Relaxed structures: Pt3Ba on amorphous Al2O3

The learned potential PET-MAD made the oxide and the electrode by melting and quenching. DFT then relaxed the atoms toward forces of 0.1 eV/Å.

A periodic stack of oxide and electrode (Al58Ba11O87Pt34), relaxed in r2SCAN:
190
Lattice="10.5 0 0 0 10.5 0 0 0 27.7329" pbc="T T T"
Al 2.24 6.538 0.062
O 8.639 2.703 0.283
O 0.578 6.966 0.377
Al 1.32 3.315 0.475
O 6.246 6.973 0.461
O 8.681 8.636 0.512
Al 8.178 10.41 0.602
Al 4.492 1.551 0.749
O 3.075 2.69 0.719
O 8.813 6.111 0.681
O 10.426 4.208 1.235
Al 4.952 6.05 1.222
O 0.68 1.632 1.302
Al 7.322 7.958 1.421
O 2.102 9.432 1.435
O 3.331 6.637 1.566
O 6.744 9.583 1.641
Al 10.272 5.92 1.797
O 8.375 0.878 2.114
Al 8.978 2.588 2.05
O 5.558 1.584 2.169
O 7.641 3.649 2.649
O 5.616 5.253 2.611
Al 6.693 0.273 2.928
Al 0.695 1.267 3.025
O 0.966 6.491 3.008
O 7.205 7.242 3.035
Al 1.979 9.624 3.092
Al 7.506 5.387 3.226
Al 2.666 6.722 3.186
Al 6.217 2.785 3.317
O 9.249 5.725 3.397
O 10.155 2.588 3.507
O 0.239 10.08 3.534
O 2.365 0.827 3.605
O 2.673 8.302 4.011
O 3.188 5.377 4.18
O 5.822 9.647 4.21
O 6.982 1.479 4.282
O 4.928 3.372 4.347
Al 5.014 5.174 4.307
Al 6.394 7.968 4.418
Al 10.473 6.359 4.514
O 6.867 4.993 4.856
O 5.101 6.874 4.962
Al 10.432 3.228 5.181
Al 10.413 9.651 5.242
Al 2.364 1.047 5.408
O 0.649 4.93 5.41
O 0.285 7.884 5.402
O 1.282 2.317 5.703
Al 2.446 5.063 5.795
O 7.428 8.032 5.824
Al 2.286 8.386 5.799
Al 5.135 10.232 5.811
O 4.079 1.188 5.905
Al 7.651 1.505 5.935
O 8.842 2.949 5.919
O 1.562 10.021 5.927
Al 4.752 2.868 6.042
O 9.038 10.465 5.997
Al 7.592 4.202 6.302
O 4.034 8.938 6.345
O 2.71 6.75 6.48
O 6.441 2.846 6.604
O 3.616 4.061 6.598
Al 4.466 7.223 6.629
O 6.624 0.128 6.71
Al 7.912 9.406 6.899
O 8.221 5.484 7.25
Al 7.345 6.959 7.336
O 5.664 6.867 7.771
O 8.139 8.285 8.207
Ba 10.268 6.591 9.259
Ba 2.932 2.798 10.045
Ba 5.896 7.911 10.441
Pt 2.976 8.921 10.663
Pt 8.061 2.259 10.94
Pt 6.734 4.596 11.265
Pt 2.515 6.489 11.349
Pt 9.369 4.723 11.438
Pt 9.444 10.436 11.414
Pt 0.62 8.354 11.627
Pt 5.471 2.412 11.734
Pt 1.645 0.352 11.782
Pt 10.472 2.317 11.916
Pt 8.756 7.4 11.947
Pt 6.935 0.144 12.082
Pt 4.26 0.162 12.065
Pt 1.514 4.378 12.346
Pt 4.269 4.73 12.477
Pt 6.641 6.278 13.1
Pt 3.025 2.22 13.273
Pt 7.166 8.654 13.735
Ba 7.805 3.035 13.829
Ba 3.413 8.108 13.847
Ba 10.064 5.967 14.31
Ba 10.085 10.335 14.412
Pt 5.685 0.215 14.529
Pt 0.746 2.848 14.493
Pt 2.884 4.723 14.882
Pt 4.911 2.735 15.068
Pt 5.339 5.392 15.141
Pt 3.373 0.608 15.683
Pt 7.352 6.917 15.974
Pt 7.434 9.542 16.211
Pt 1.638 6.717 16.411
Pt 7.12 1.616 16.521
Pt 9.455 2.799 16.612
Pt 7.262 4.314 16.589
Pt 9.767 8.093 16.562
Pt 1.657 9.349 16.604
Pt 1.282 1.48 16.845
Pt 1.264 4.119 16.807
Ba 4.644 8.122 17.254
Ba 4.313 3.06 18.013
Ba 9.535 5.707 18.423
Ba 9.464 10.424 18.579
O 4.531 5.723 20.061
O 1.63 6.829 20.06
O 9.429 8.05 20.445
O 5.431 2.21 20.698
O 7.68 5.217 20.691
Al 6.083 5.911 20.82
Al 3.085 6.339 20.843
O 6.445 7.688 20.973
Al 0.383 7.37 21.112
O 7.538 10.159 21.156
Al 8.071 8.504 21.426
Al 6.347 0.871 21.456
O 3.703 7.742 21.879
Al 8.717 5.05 22.027
O 10.293 5.757 21.96
Al 5.244 8.543 22.012
Al 5.496 3.188 22.15
O 4.998 10.306 22.224
O 2.45 5.645 22.412
O 5.662 4.999 22.497
O 0.967 8.205 22.559
O 6.879 2.08 22.701
O 8.601 7.977 23.132
O 4.301 2.457 23.324
Al 0.956 5.279 23.259
Al 2.508 7.376 23.285
O 8.77 4.025 23.36
O 5.976 7.91 23.476
Al 4.051 0.452 23.566
Al 5.471 6.212 23.829
O 2.365 1.04 23.974
Al 7.953 2.64 23.951
O 1.104 3.655 24.011
Al 10.233 7.943 24.024
Al 2.654 2.813 24.074
O 3.049 9.077 24.335
O 1.011 6.661 24.39
O 3.868 6.61 24.465
Al 7.453 8.015 24.64
O 0.019 9.695 24.602
O 9.307 1.793 24.782
Al 1.692 10.151 24.842
O 4.981 0.66 25.059
O 6.678 6.268 25.147
O 7.564 9.817 25.093
Al 5.083 2.412 25.288
O 6.798 2.786 25.271
Al 10.402 3.196 25.325
Al 9.133 0.074 25.357
O 3.559 3.331 25.494
Al 4.026 8.021 25.485
O 9.114 7.641 25.6
O 5.557 8.553 26.035
O 9.733 4.551 26.095
Al 6.028 10.209 26.169
O 0.868 2.446 26.638
O 1.801 10.373 26.602
Al 6.338 5.829 26.794
O 3.003 7.899 26.925
O 9.56 0.185 27.085
Al 7.073 2.63 27.105
O 7.005 0.765 27.228
O 5.217 2.621 27.2
Al 3.693 3.863 27.185
O 7.193 4.436 27.285
O 4.693 5.309 27.349
Al 9.54 7.403 27.297
Al 0.6 0.88 27.437
O 2.17 4.797 27.507
Al 8.96 4.451 27.62
Al 2.941 9.528 27.705
O 4.377 10.497 27.701

A periodic stack of oxide and electrode (Al58Ba11O87Pt34), relaxed in r2SCAN:
190
Lattice="10.5 0 0 0 10.5 0 0 0 26.5803" pbc="T T T"
O 9.838 0.983 0.158
O 7.065 2.55 0.417
O 2.391 1.778 0.578
O 2.177 9.87 0.644
O 6.811 7.64 0.653
Al 8.194 1.268 0.935
Al 2.111 7.997 0.891
Al 0.325 10.073 0.966
O 4.023 7.987 1.085
O 5.029 3.686 1.226
O 0.16 3.294 1.278
Al 6.812 4.253 1.256
Al 1.332 4.81 1.442
O 0.449 8.42 1.713
O 2.079 6.488 1.848
Al 2.542 0.671 2.016
O 10.254 5.52 2.109
O 6.412 5.731 2.351
Al 7.081 7.351 2.44
O 0.809 0.534 2.506
Al 9.575 3.938 2.468
O 8.531 0.922 2.57
O 7.847 3.874 2.63
O 2.522 4.297 2.643
Al 4.006 3.426 2.669
Al 10.465 7.129 2.796
Al 4.298 8.309 2.815
O 3.542 1.776 3.152
O 8.701 7.503 3.199
O 6.033 8.592 3.195
O 3.498 9.841 3.151
Al 9.98 1.193 3.462
Al 2.501 5.886 3.596
O 9.994 2.959 3.887
Al 6.693 4.747 3.935
O 3.97 6.921 3.893
O 4.988 4.019 4.037
O 1.076 6.856 4.164
Al 4.025 0.564 4.368
O 5.841 0.58 4.676
O 6.729 6.415 4.848
Al 6.314 9.367 4.809
O 9.131 5.442 4.936
Al 8.474 7.071 4.992
O 9.914 0.47 5.074
O 2.493 4.812 5.062
O 7.364 3.503 5.153
Al 9.127 3.78 5.223
Al 5.025 6.813 5.385
O 7.845 8.921 5.491
Al 6.543 1.99 5.636
Al 4.023 4.041 5.714
O 5.068 8.561 5.841
O 9.912 7.8 5.932
O 3.437 0.358 6.013
Al 1.05 7.067 5.952
Al 9.504 9.48 5.964
O 5.066 2.615 6.343
Al 1.361 4.1 6.286
O 4.76 5.468 6.421
O 2.211 8.251 6.401
O 10.221 3.061 6.48
Al 9.544 1.385 6.642
O 7.8 1.427 6.681
O 2.662 3.013 6.672
O 0.84 5.613 6.938
Al 3.575 9.182 6.949
Al 3.75 1.718 7.284
O 9.826 10.351 7.487
Ba 6.442 4.454 8.259
Ba 7.238 9.796 8.512
Pt 4.283 0.124 9.032
Pt 3.587 8.126 9.356
Ba 0.386 5.576 9.479
Pt 3.914 2.807 9.565
Ba 0.965 9.964 9.669
Pt 3.93 5.452 10.024
Pt 6.255 1.742 10.174
Pt 8.544 3.447 11.007
Pt 8.591 0.825 11.119
Pt 8.527 8.675 11.173
Pt 2.144 3.872 11.315
Pt 6.091 4.476 11.294
Pt 8.264 6.08 11.285
Pt 2.375 6.971 11.461
Ba 5.329 7.914 11.963
Pt 0.281 2.1 12.051
Ba 3.882 1.332 12.266
Pt 10.381 7.313 12.44
Pt 10.313 4.656 12.6
Pt 10.352 10.018 12.582
Pt 7.016 2.141 12.81
Pt 4.016 5.131 12.783
Pt 7.554 10.026 13.294
Pt 1.921 8.698 13.536
Pt 7.694 4.695 13.553
Pt 7.909 7.364 13.708
Pt 1.579 6.065 14.039
Pt 1.593 3.418 14.108
Pt 1.507 0.759 14.15
Pt 5.565 3.482 14.447
Pt 5.908 0.87 14.855
Ba 9.184 2.044 14.855
Pt 5.889 6.089 14.899
Pt 6.006 8.721 14.961
Pt 3.627 7.384 15.087
Pt 3.66 9.997 15.128
Pt 3.579 2.128 15.438
Pt 3.511 4.797 15.454
Ba 10.137 8.333 15.553
Pt 1.93 0.716 16.858
Ba 1.249 3.76 17.299
Ba 5.699 3.531 17.485
Ba 4.827 8.641 17.757
Al 2.716 0.986 19.041
O 4.478 1.693 19.535
O 7.801 8.462 19.573
O 7.508 1.06 19.698
O 2.173 2.53 19.927
O 9.981 3.481 19.953
O 4.749 4.37 20.043
O 2.252 10.127 20.018
O 9.935 0.689 20.068
O 5.2 9.764 20.206
Al 8.566 9.918 20.241
Al 8.915 2.116 20.275
Al 5.84 0.857 20.36
Al 3.793 3.005 20.537
O 5.497 7.162 20.72
Al 7.351 7.247 20.703
Al 0.717 10.172 20.739
Al 0.98 3.458 20.855
O 7.3 5.377 21.019
O 10.057 8.868 20.994
Al 5.498 5.444 21.129
O 2.081 4.757 21.269
Al 4.693 8.64 21.378
O 8.332 2.649 21.906
O 5.992 1.53 21.979
O 8.164 10.211 21.974
O 3.835 2.975 22.336
Al 8.197 4.403 22.258
O 7.943 7.557 22.321
O 3.22 8.652 22.404
O 1.011 0.053 22.496
O 0.701 2.834 22.544
Al 3.178 4.611 22.6
Al 9.247 8.792 22.611
O 4.792 5.41 22.785
Al 7.68 1.179 22.882
O 5.584 8.955 22.876
O 9.616 5.036 23.09
Al 1.72 9.104 23.223
Al 5.017 2.018 23.432
Al 0.435 1.374 23.519
O 0.262 8.151 23.507
Al 0.542 4.215 23.647
Al 6.923 8.174 23.642
O 7.304 4.492 23.82
O 2.116 5.027 23.939
Al 4.158 9.47 23.884
O 9.27 0.981 23.981
O 3.985 0.737 24.054
O 6.554 1.168 24.305
O 8.296 9.026 24.311
Al 5.657 5.13 24.404
O 2.554 9.447 24.727
O 5.059 3.408 24.821
O 6.54 6.834 24.752
O 1.424 1.572 24.947
Al 8.796 4.728 24.902
O 10.221 3.658 25.136
Al 0.111 7.696 25.217
O 5.25 9.052 25.331
O 9.337 6.483 25.421
Al 9.016 10.35 25.384
Al 2.628 5.643 25.546
Al 6.043 0.122 25.65
O 4.367 6.072 25.569
Al 2.825 0.604 25.713
O 1.664 7.121 25.893
O 10.246 9.209 25.997
Al 7.743 6.747 26.077
Al 5.144 7.574 26.342
Al 5.327 2.617 26.427
Al 0.917 2.651 26.384
O 1.95 4.346 26.446
O 7.59 5.014 26.39
O 4.733 0.968 26.478
O 7.563 10.439 26.489

A periodic stack of oxide and electrode (Al58Ba11O87Pt34), relaxed in r2SCAN:
190
Lattice="10.5 0 0 0 10.5 0 0 0 27.392" pbc="T T T"
O 8.953 8.468 0.104
O 6.641 0.354 0.265
O 6.255 7.586 0.434
Al 7.183 9.093 0.374
O 1.232 1.271 0.462
O 8.78 2.25 0.541
Al 7.058 6.055 0.578
Al 10.011 7.258 0.814
Al 2.893 1.569 1.214
Al 10.28 1.862 1.308
Al 4.114 6.358 1.327
O 5.576 5.186 1.351
O 8.569 6.371 1.605
Al 2.478 8.962 1.586
Al 7.588 1.042 1.707
O 1.018 7.842 1.765
O 3.583 2.951 2.072
O 7.424 9.671 2.123
O 6.496 2.351 2.176
O 2.777 0.133 2.309
Al 5.344 3.602 2.329
O 3.767 7.914 2.301
O 2.869 5.469 2.387
O 9.36 0.847 2.498
O 0.505 2.743 2.699
Al 1.632 6.581 2.989
O 0.129 5.693 3.094
Al 8.925 6.123 3.288
Al 3.029 3.854 3.536
Al 7.4 9.004 3.717
Al 10.333 1.338 3.859
Al 10.484 4.026 3.924
O 4.762 4.328 3.894
Al 2.81 0.511 4.064
O 8.628 7.65 4.091
O 8.672 4.607 4.154
Al 4.108 7.951 4.161
O 5.954 8.071 4.183
O 2.213 7.488 4.393
O 3.272 2.153 4.514
O 1.08 0.272 4.578
O 1.648 4.37 4.62
O 3.787 9.699 4.697
O 7.708 10.2 4.922
O 10.066 2.593 5.007
Al 5.078 4.871 5.583
O 4.435 6.715 5.575
Al 9.073 7.634 5.839
Al 8.188 4.787 5.91
O 6.647 5.687 5.935
Al 6.077 7.476 5.933
Al 4.133 2.451 6.104
O 5.781 3.106 6.131
Al 1.7 7.634 6.099
O 0.074 8.49 6.072
O 9.39 5.997 6.293
Al 0.778 10.115 6.271
Al 1.861 4.593 6.398
O 3.577 4.142 6.466
Al 3.909 9.888 6.504
Al 7.071 9.965 6.532
O 7.646 8.198 6.665
Al 10.021 2.5 6.777
O 5.424 9.073 6.765
O 2.289 9.196 6.802
O 3.671 1.027 6.941
O 8.421 3.348 6.952
O 1.788 6.212 7.042
O 0.052 0.87 7.169
O 0.797 3.581 7.339
O 7.189 0.857 7.494
Al 6.814 2.568 7.578
Ba 10.138 5.801 8.913
Ba 4.035 5.603 9.186
Ba 1.895 1.446 9.309
Pt 5.448 2.675 9.626
Pt 7.152 4.573 9.869
Ba 6.524 8.85 10.91
Pt 4.407 0.856 11.037
Pt 1.933 8.323 11.264
Pt 1.329 5.732 11.563
Pt 0.051 10.082 11.592
Pt 9.181 5.024 11.682
Pt 6.483 5.959 11.928
Pt 9.691 7.632 11.853
Ba 7.816 2.148 11.974
Pt 3.895 6.737 11.97
Pt 0.631 3.124 12.072
Pt 2.184 0.871 12.411
Ba 4.009 3.7 12.601
Pt 3.892 9.39 12.826
Pt 8.55 9.613 13.15
Pt 10.496 1.005 13.839
Pt 8.16 6.255 13.906
Pt 10.431 4.728 14.118
Pt 5.675 7.485 14.105
Pt 6.039 10.185 14.146
Ba 1.131 8.028 14.225
Pt 1.721 2.78 14.542
Pt 3.748 1.028 14.937
Pt 8.172 3.707 14.852
Pt 8.14 1.076 14.995
Pt 5.939 5.003 14.957
Pt 5.946 2.358 15.109
Pt 7.838 8.531 15.453
Pt 3.902 8.898 15.56
Pt 3.763 3.709 15.81
Pt 3.887 6.326 15.792
Pt 1.557 5.309 16.039
Pt 9.565 6.444 16.14
Pt 9.956 10.083 16.094
Pt 1.929 10.436 16.366
Ba 10.487 2.642 17.077
Ba 5.982 10.459 17.33
Ba 6.751 6.06 17.719
Pt 8.875 8.488 17.908
Ba 1.738 7.81 18.107
O 9.666 1.46 19.28
Al 9.137 10.244 19.503
O 2.956 9.659 20.398
Al 8.664 2.241 20.464
O 7.381 3.514 20.491
O 3.585 6.713 20.464
O 0.062 9.502 20.459
O 7.092 6.167 20.634
O 7.851 0.648 20.731
O 5.259 1.381 20.742
O 1.835 1.767 20.822
O 5.673 8.896 20.835
O 4.132 3.627 20.911
Al 1.491 10.407 20.94
Al 3.916 8.349 21.043
Al 3.584 1.869 21.176
Al 5.843 3.068 21.157
O 9.713 3.416 21.3
O 9.775 6.175 21.326
Al 6.334 0.007 21.358
Al 8.299 5.056 21.386
Al 3.426 5.246 21.398
Al 6.928 7.702 21.42
Al 9.915 8.037 21.365
Al 0.893 3.117 21.662
O 1.698 4.758 21.743
O 8.355 8.592 21.77
Al 0.524 5.902 22.569
O 0.775 7.664 22.583
O 1.402 10.218 22.688
O 3.583 8.162 22.788
O 3.573 1.396 22.892
O 5.933 3.008 22.92
O 4.235 5.474 22.975
O 6.08 0.107 23.09
O 7.912 5.137 23.105
O 6.345 7.611 23.151
O 1.027 2.542 23.322
Al 1.981 8.632 23.526
Al 2.049 0.968 23.747
Al 5.133 1.595 23.79
Al 4.719 7.08 23.793
Al 5.283 4.349 23.962
Al 7.347 6.433 24.088
O 0.314 5.234 24.201
Al 6 9.599 24.62
O 4.344 3.092 24.768
Al 0.718 3.521 24.79
O 5.834 5.789 24.818
O 2.458 9.862 24.854
O 8.789 7.058 24.986
O 2.227 7.323 24.957
O 4.787 8.352 25.124
O 5.203 0.583 25.264
O 1.823 1.713 25.417
Al 9.546 5.527 25.646
O 7.393 9.302 25.632
O 9.715 3.643 25.708
Al 9.05 8.76 25.728
O 10.425 9.821 25.702
O 2.073 4.258 25.91
Al 3.136 2.825 25.952
Al 3.248 8.434 25.969
O 6.69 2.764 26.14
Al 1.922 6.049 26.18
Al 1.392 0.064 26.282
Al 8.219 3.32 26.643
Al 5.714 1.461 26.686
O 8.041 5.129 26.774
O 0.241 6.264 26.863
O 3.963 1.872 27.209
O 3.248 6.756 27.189
O 2.527 9.436 27.288

A periodic stack of oxide and electrode (Al58Ba11O87Pt34), relaxed in r2SCAN:
190
Lattice="10.5 0 0 0 10.5 0 0 0 27.1591" pbc="T T T"
O 8.957 5.817 -0.002
O 8.368 0.267 0.201
Al 5 5.12 0.47
Al 7.726 7.035 0.647
O 8.265 2.698 0.699
O 5.494 3.364 0.698
O 5.965 6.515 0.772
O 3.281 5.282 0.965
O 4.696 0.704 1.076
O 3.818 8.508 1.104
Al 2.167 7.618 1.25
O 0.738 6.389 1.312
Al 3.015 10.178 1.271
Al 0.916 2.115 1.355
O 7.039 8.54 1.626
Al 8.6 0.869 1.818
Al 6.983 3.165 1.778
O 1.71 3.52 1.934
Al 5.36 8.011 1.948
O 2.299 1.147 2.003
O 1.514 9.18 1.952
O 8.53 6.743 2.303
O 10.066 1.75 2.418
Al 2.263 5.118 2.522
O 7.048 1.473 2.576
O 9.245 9.83 2.565
Al 5.452 0.722 2.689
Al 10.193 6.318 2.765
O 6.801 4.466 2.867
O 2.666 6.859 2.869
Al 8.255 8.434 2.919
Al 2.877 2.504 3.136
O 5.29 9.546 3.17
Al 0.368 9.351 3.329
O 5.262 6.975 3.49
O 3.465 4.191 3.551
O 4.44 1.728 3.736
O 0.7 5.21 3.712
O 10.066 7.788 3.861
Al 6.546 5.776 3.964
Al 10.498 1.724 4.098
O 1.659 2.204 4.408
Al 3.474 7.329 4.373
O 0.118 0.037 4.65
O 7.611 8.435 4.615
Al 5.978 9.171 4.779
O 2.069 8.56 4.884
O 9.15 2.372 5
O 8.026 5.867 5.119
Al 4.051 4.55 5.178
O 6.215 0.348 5.369
Al 1.121 5.19 5.441
Al 9.064 7.38 5.441
Al 4.872 1.722 5.541
O 5.689 5.147 5.474
O 2.888 5.899 5.484
O 4.535 8.455 5.564
Al 7.622 1.454 5.696
O 6.463 2.751 5.841
O 3.721 3.092 6.078
Al 7.308 4.368 6.094
Al 3.155 9.472 6.069
O 3.41 0.692 6.162
Al 2.119 2.199 6.157
O 0.173 6.48 6.167
Al 1.049 8.003 6.345
Al 10.08 0.009 6.402
O 0.93 3.714 6.389
O 9.924 8.758 6.476
Al 9.839 2.729 6.734
O 8.709 0.936 6.935
O 0.698 1.332 6.941
O 8.644 3.956 7.156
O 2.279 8.682 7.388
Ba 4.56 6.713 8.356
Ba 9.762 5.558 9.364
Ba 2.1 10.271 9.558
Pt 6.275 2.236 10.366
Pt 4.956 4.669 10.65
Pt 7.293 10.2 10.647
Pt 5.573 7.977 10.907
Pt 3.123 6.759 10.966
Pt 8.823 1.865 11.052
Pt 3.773 2.321 11.129
Pt 2.29 4.348 11.133
Pt 8.236 7.746 11.114
Pt 9.812 9.924 11.192
Pt 4.815 10.496 11.162
Pt 7.653 4.337 11.537
Pt 0.918 1.6 11.63
Pt 0.681 7.716 11.649
Pt 10.297 3.938 11.811
Pt 3.073 8.964 12.323
Pt 9.29 6.109 12.888
Pt 2.93 1.038 13.284
Ba 6.362 1.946 13.316
Pt 1.426 5.643 13.342
Ba 5.192 6.01 13.371
Pt 0.819 10.017 13.472
Pt 2.874 3.595 13.793
Ba 7.695 9.072 13.764
Pt 7.81 4.537 14.391
Pt 0.368 7.694 14.419
Ba 10.434 2.521 14.593
Pt 4.283 9.741 14.58
Pt 2.955 7.484 14.891
Pt 4.143 2.064 15.473
Pt 10.063 9.838 15.726
Pt 5.948 0.331 16.226
Pt 5.547 8.109 16.194
Pt 6.496 3.02 16.256
Pt 6.357 5.65 16.297
Pt 8.381 1.217 16.656
Ba 3.474 4.983 16.678
Ba 9.296 6.354 16.784
Pt 7.824 9.046 17.008
Ba 2.448 10.008 16.953
Pt 9.938 10.153 18.33
Ba 6.855 10.414 19.421
O 9.681 6.506 19.47
Al 9.978 8.241 19.858
O 3.03 0.62 20.195
O 0.159 0.931 20.169
Al 1.442 10.338 20.539
O 1.236 8.527 20.595
O 7.877 2.034 20.732
Al 9.358 5.307 20.686
O 10.249 3.697 20.865
O 7.608 4.793 20.902
Al 9.592 2.007 20.954
O 5.088 3.115 21.01
Al 3.664 1.951 21.102
O 8.83 8.741 21.088
Al 6.839 3.262 21.396
O 2.703 3.423 21.468
O 0.993 5.981 21.49
O 6.304 7.564 21.494
Al 1.204 4.256 21.727
Al 2.106 7.38 21.737
O 3.566 6.07 21.831
Al 4.228 4.42 22.023
O 3.607 8.524 21.962
Al 7.32 6.143 22.185
Al 7.554 8.716 22.215
O 9.107 5.995 22.34
O 1.628 0.066 22.375
Al 4.799 7.241 22.404
O 7.009 10.282 22.629
O 4.167 1.1 22.66
O 9.58 1.387 22.728
O 5.85 5.23 22.669
Al 3.288 10.049 22.739
O 6.734 2.487 23.15
Al 7.879 1.102 23.302
Al 0.107 6.201 23.276
O 0.759 4.471 23.412
Al 0.507 0.722 23.542
O 1.324 7.567 23.478
O 7.591 7.593 23.568
O 4.319 3.735 23.728
Al 5.081 2.147 23.79
O 4.999 7.027 24.216
O 3.275 9.439 24.409
O 1.186 2.076 24.52
Al 5.252 5.206 24.462
Al 0.421 3.653 24.889
O 9.941 6.105 24.947
Al 1.681 8.592 24.926
O 8.173 0.767 25.045
Al 6.593 7.547 25.006
O 0.756 10.149 24.958
O 6.879 5.561 25.238
O 4.933 1.35 25.417
O 9.204 3.436 25.375
Al 8.552 5.136 25.578
O 5.917 9.314 25.602
Al 4.356 10.101 25.627
Al 1.607 1.071 25.955
O 4.335 4.896 25.98
Al 7.594 9.832 26.122
O 1.149 4.66 26.2
O 7.857 8.054 26.275
Al 8.894 1.861 26.422
O 1.506 7.619 26.448
Al 0.242 6.24 26.645
O 2.845 10.445 26.646
O 2.876 2.559 26.692
Al 2.771 4.329 26.689
O 0.243 1.659 26.951
Al 4.539 2.044 27.062

A periodic stack of oxide and electrode (Al58Ba11O87Pt34), relaxed in r2SCAN:
190
Lattice="10.5 0 0 0 10.5 0 0 0 25.5695" pbc="T T T"
O 7.785 8.295 0.149
Al 10.147 3.185 0.395
O 2.165 5.776 0.488
O 7.172 5.549 0.714
Al 0.517 6.223 0.665
O 1.434 3.051 1.037
O 4.392 4.502 1.149
O 4.489 1.608 1.244
O 9.334 1.772 1.239
O 10.098 4.791 1.298
O 6.782 3.057 1.366
O 2.736 9.453 1.389
O 6.923 0.089 1.503
Al 5.13 10.311 1.527
Al 10.207 0.225 1.568
Al 7.664 1.624 1.808
Al 7.495 8.876 1.814
Al 3.067 5.392 1.921
O 0.547 7.55 1.908
Al 5.117 3.075 1.989
O 5.717 8.517 1.999
O 1.126 0.879 2.291
Al 2.086 8.202 2.439
O 9.224 9.464 2.377
Al 7.227 5.756 2.484
O 3.345 7.015 2.666
O 8.036 7.328 2.694
Al 1.608 2.697 2.775
Al 2.657 0.202 2.935
Al 9.806 4.535 3.03
Al 4.983 7.495 3.239
Al 9.697 7.747 3.155
O 4.427 10.424 3.236
O 2.376 4.432 3.272
O 8.094 4.436 3.313
O 5.759 5.923 3.42
O 7.683 1.702 3.536
O 0.072 3.078 3.642
O 5.53 3.307 3.695
O 10.167 6.035 3.73
O 2.719 1.779 3.816
O 1.827 9.316 3.827
Al 7.331 3.268 4.447
O 5.067 8.386 4.774
O 9.89 0.353 4.906
Al 5.098 4.596 4.885
O 10.108 8.113 4.904
Al 5.045 10.168 4.895
Al 8.131 0.783 4.968
Al 10.326 2.099 5.129
Al 2.512 4.907 5.089
O 3.933 5.967 5.204
Al 0.607 9.528 5.174
O 6.621 0.158 5.49
Al 10.209 6.365 5.462
Al 2.896 1.983 5.57
O 8.639 2.443 5.631
O 3.633 3.59 5.66
O 6.591 4.218 5.794
O 1.157 5.519 5.941
O 3.8 0.446 6.018
O 1.24 2.265 6.071
Al 4.691 7.308 6.143
O 8.893 5.833 6.394
O 1.313 9.634 6.719
O 5.949 6.499 6.971
Al 7.328 5.432 7.086
O 3.654 8.179 7.162
Al 2.96 9.755 7.349
Ba 10.393 3.931 8.032
Ba 5.897 1.585 8.066
Ba 0.057 8.714 9.018
Ba 4.345 6.119 9.25
Pt 3.202 0.198 9.539
Pt 7.769 4.896 9.473
Pt 7.285 7.461 9.883
Pt 1.19 1.834 10.056
Pt 8.107 2.217 10.057
Pt 5.216 9.193 10.063
Pt 7.626 10.093 10.054
Pt 3.696 2.669 10.15
Pt 1.602 4.388 10.553
Pt 10.025 6.046 10.783
Pt 2.807 8.45 10.86
Pt 6.035 3.686 10.98
Pt 9.872 0.376 11.154
Pt 8.618 8.402 11.903
Pt 3.731 4.448 12.113
Pt 7.606 5.851 12.066
Pt 1.794 6.33 12.25
Pt 0.703 8.773 12.419
Ba 9.674 3.425 12.542
Ba 6.372 1.031 12.616
Ba 2.37 0.799 12.752
Ba 5.285 7.67 13.134
Pt 5.949 4.328 13.68
Pt 9.348 10.17 13.691
Pt 9.949 6.928 13.763
Pt 3.9 2.969 14.493
Pt 3.472 5.556 14.508
Pt 1.91 7.621 14.546
Pt 7.992 5.622 14.737
Pt 7.894 3.041 15.106
Pt 8.045 8.243 15.122
Pt 10.159 1.461 15.389
Pt 3.371 9.496 15.447
Pt 7.646 0.479 15.529
Pt 5.023 0.971 15.595
Pt 2.217 1.417 15.708
Ba 0.945 4.44 16.084
Pt 5.85 9.09 16.194
Pt 3.603 7.026 16.63
Ba 0.195 9.123 16.773
Ba 5.42 3.893 16.987
O 2.551 4.035 18.386
O 3.93 8.118 18.48
Al 2.949 5.77 18.574
Al 5.51 8.945 18.696
O 7.134 4.819 18.961
O 7.09 9.966 19.024
O 9.652 8.187 19.119
O 6.564 7.505 19.207
O 10.453 3.559 19.278
Al 8.736 4.23 19.278
O 8.226 2.465 19.426
O 1.779 6.865 19.437
Al 8.002 8.51 19.521
Al 1.776 3.049 19.622
O 0.835 1.307 19.683
Al 6.065 5.923 19.754
Al 7.324 0.994 19.872
O 4.278 5.68 19.889
Al 0.139 7.107 20.064
Al 3.292 8.161 20.108
Al 9.786 1.945 20.18
O 9.611 5.613 20.262
O 4.787 9.305 20.432
O 5.832 1.294 20.704
O 2.904 1.886 20.725
O 2.094 9.335 20.665
O 8.86 0.469 20.766
Al 1.757 0.52 20.939
O 1.923 4.423 21.037
Al 0.183 4.565 21.289
O 7.94 8.427 21.304
Al 4.465 2.055 21.481
Al 3.447 5.257 21.549
O 6.439 5.837 21.526
O 10.171 2.886 21.671
O 4.752 3.767 21.749
O 3.158 7.286 21.721
O 0.377 7.408 21.873
Al 5.408 10.032 21.954
Al 6.869 7.405 22.248
Al 8.635 9.921 22.199
Al 1.709 8.586 22.288
O 7.636 3.137 22.526
Al 6.287 4.302 22.46
O 1.02 10.442 22.516
O 6.998 10.47 22.669
O 5.451 8.316 22.776
O 4.489 0.885 22.869
O 10.009 5.058 22.895
Al 9.434 3.315 23.239
Al 9.673 6.823 23.185
Al 7.43 1.526 23.348
O 3.585 5.561 23.333
O 9.383 8.808 23.34
Al 4.034 7.352 23.445
O 9.139 1.066 23.453
O 7.801 6.724 23.591
O 2.67 8.545 23.898
Al 0.331 0.672 24.018
O 5.989 4.532 24.192
O 0.469 2.595 24.354
O 3.693 3.02 24.595
Al 4.748 1.45 24.713
O 6.431 1.998 24.668
O 2.072 0.731 24.831
Al 4.314 4.892 24.831
O 8.754 3.586 24.895
O 5.016 6.798 24.927
O 10.23 7.062 24.918
Al 2.132 2.47 25.11
Al 6.801 6.857 25.124
Al 9.38 8.647 25.051
Al 2.949 9.742 25.2
O 4.64 10.206 25.308
Al 7.093 3.848 25.394
O 10.327 10.076 25.48
